Relaxed crystal structures

ThCo2As2 (P4/nmm), relaxed in r2SCAN:
{"group": "P4/nmm", "origin": 2, "cell": {"a": 4.19, "c": 9.243}, "sites": [["Th", "2c", 0.25, 0.25, 0.2444], ["Co", "2a", 0.75, 0.25, 0], ["Co", "2c", 0.25, 0.25, 0.6113], ["As", "2b", 0.75, 0.25, 0.5], ["As", "2c", 0.25, 0.25, 0.8683]]}

Mn2As (P4/nmm), relaxed in r2SCAN:
{"group": "P4/nmm", "origin": 2, "cell": {"a": 3.868, "c": 6.293}, "sites": [["Mn", "2a", 0.75, 0.25, 0], ["Mn", "2c", 0.25, 0.25, 0.328], ["As", "2c", 0.25, 0.25, 0.7322]]}

MnCuAs (P4/nmm), relaxed in r2SCAN:
{"group": "P4/nmm", "origin": 2, "cell": {"a": 3.803, "c": 6.266}, "sites": [["Cu", "2a", 0.75, 0.25, 0], ["Mn", "2c", 0.25, 0.25, 0.3395], ["As", "2c", 0.25, 0.25, 0.7375]]}

MnRhAs (P4/nmm), relaxed in r2SCAN:
{"group": "P4/nmm", "origin": 2, "cell": {"a": 3.895, "c": 6.088}, "sites": [["Rh", "2a", 0.75, 0.25, 0], ["Mn", "2c", 0.25, 0.25, 0.3259], ["As", "2c", 0.25, 0.25, 0.7337]]}

MnNiAs (P4/nmm), relaxed in r2SCAN:
{"group": "P4/nmm", "origin": 2, "cell": {"a": 3.755, "c": 5.938}, "sites": [["Ni", "2a", 0.75, 0.25, 0], ["Mn", "2c", 0.25, 0.25, 0.3296], ["As", "2c", 0.25, 0.25, 0.7485]]}

MnCoAs (P4/nmm), relaxed in r2SCAN:
{"group": "P4/nmm", "origin": 2, "cell": {"a": 3.802, "c": 5.734}, "sites": [["Co", "2a", 0.75, 0.25, 0], ["Mn", "2c", 0.25, 0.25, 0.317], ["As", "2c", 0.25, 0.25, 0.7551]]}

MnRuAs (P4/nmm), relaxed in r2SCAN:
{"group": "P4/nmm", "origin": 2, "cell": {"a": 4.026, "c": 5.881}, "sites": [["Ru", "2a", 0.75, 0.25, 0], ["Mn", "2c", 0.25, 0.25, 0.3182], ["As", "2c", 0.25, 0.25, 0.7533]]}

MnIrAs (P21/m), relaxed in r2SCAN:
{"group": "P2_1/m", "cell": {"a": 4.097, "b": 3.812, "c": 6.157, "beta": 97.04}, "sites": [["Mn", "2e", 0.2062, 0.25, 0.1823], ["Ir", "2e", 0.7413, 0.25, 0.4645], ["As", "2e", 0.2719, 0.25, 0.7801]]}

MnRuRhAs (P4/nmm), relaxed in r2SCAN:
{"group": "P4/nmm", "origin": 2, "cell": {"a": 4.256, "c": 6.115}, "sites": [["Rh", "2a", 0.75, 0.25, 0], ["Ru", "2b", 0.75, 0.25, 0.5], ["Mn", "2c", 0.25, 0.25, 0.2442], ["As", "2c", 0.25, 0.25, 0.7338]]}

MnRhPdAs (P4/nmm), relaxed in r2SCAN:
{"group": "P4/nmm", "origin": 2, "cell": {"a": 3.957, "c": 7.533}, "sites": [["Rh", "2a", 0.75, 0.25, 0], ["Pd", "2b", 0.75, 0.25, 0.5], ["Mn", "2c", 0.25, 0.25, 0.2506], ["As", "2c", 0.25, 0.25, 0.7765]]}

MnCoRuAs (P4/nmm), relaxed in r2SCAN:
{"group": "P4/nmm", "origin": 2, "cell": {"a": 4.146, "c": 5.909}, "sites": [["Co", "2a", 0.75, 0.25, 0], ["Ru", "2b", 0.75, 0.25, 0.5], ["Mn", "2c", 0.25, 0.25, 0.2285], ["As", "2c", 0.25, 0.25, 0.7547]]}

MnCoNiAs (P4/nmm), relaxed in r2SCAN:
{"group": "P4/nmm", "origin": 2, "cell": {"a": 4.173, "c": 5.598}, "sites": [["Co", "2a", 0.75, 0.25, 0], ["Ni", "2b", 0.75, 0.25, 0.5], ["Mn", "2c", 0.25, 0.25, 0.2488], ["As", "2c", 0.25, 0.25, 0.7491]]}

MnCoNiAs (P4/nmm), relaxed in PBE:
{"group": "P4/nmm", "origin": 2, "cell": {"a": 4.217, "c": 5.584}, "sites": [["Co", "2a", 0.75, 0.25, 0], ["Ni", "2b", 0.75, 0.25, 0.5], ["Mn", "2c", 0.25, 0.25, 0.2506], ["As", "2c", 0.25, 0.25, 0.748]]}

LiMnRuAs (Cmme), relaxed in r2SCAN:
{"group": "Cmme", "cell": {"a": 5.362, "b": 7.829, "c": 5.308}, "sites": [["Li", "4a", 0.25, 0, 0], ["Mn", "4g", 0, 0.25, 0.2582], ["Ru", "4b", 0.25, 0, 0.5], ["As", "4g", 0, 0.25, 0.7466]]}

LiCoAs (P4/nmm), relaxed in r2SCAN:
{"group": "P4/nmm", "origin": 2, "cell": {"a": 3.782, "c": 6.018}, "sites": [["Co", "2a", 0.75, 0.25, 0], ["Li", "2c", 0.25, 0.25, 0.3298], ["As", "2c", 0.25, 0.25, 0.7755]]}

MnPdAs (P4/nmm), relaxed in r2SCAN:
{"group": "P4/nmm", "origin": 2, "cell": {"a": 3.923, "c": 6.35}, "sites": [["Pd", "2a", 0.75, 0.25, 0], ["Mn", "2c", 0.25, 0.25, 0.3193], ["As", "2c", 0.25, 0.25, 0.718]]}

MnPtAs (Pmmn), relaxed in r2SCAN:
{"group": "Pmmn", "origin": 2, "cell": {"a": 3.677, "b": 4.09, "c": 6.668}, "sites": [["Mn", "2a", 0.25, 0.25, 0.1884], ["Pt", "2b", 0.25, 0.75, 0.4457], ["As", "2a", 0.25, 0.25, 0.8035]]}

MnPdAs (P4/nmm), relaxed in PBE:
{"group": "P4/nmm", "origin": 2, "cell": {"a": 3.917, "c": 6.367}, "sites": [["Pd", "2a", 0.75, 0.25, 0], ["Mn", "2c", 0.25, 0.25, 0.3205], ["As", "2c", 0.25, 0.25, 0.7144]]}
